Relaxed crystal structures

PdAsS (P213), relaxed in PBEsol:
{"group": "P2_13", "cell": {"a": 5.924}, "sites": [["Pd", "4a", 0.2529, 0.2529, 0.2529], ["As", "4a", 0.6346, 0.6346, 0.6346], ["S", "4a", 0.8578, 0.8578, 0.8578]]}

PdAsS (Pca21), relaxed in PBEsol:
{"group": "Pca2_1", "cell": {"a": 5.93, "b": 5.922, "c": 5.922}, "sites": [["Pd", "4a", 0.9974, 0.2547, 0], ["As", "4a", 0.6147, 0.8654, 0.6145], ["S", "4a", 0.3917, 0.64, 0.3921]]}

PdPS (P213), relaxed in r2SCAN:
{"group": "P2_13", "cell": {"a": 5.855}, "sites": [["Pd", "4a", 0.2381, 0.2381, 0.2381], ["P", "4a", 0.6457, 0.6457, 0.6457], ["S", "4a", 0.8524, 0.8524, 0.8524]]}
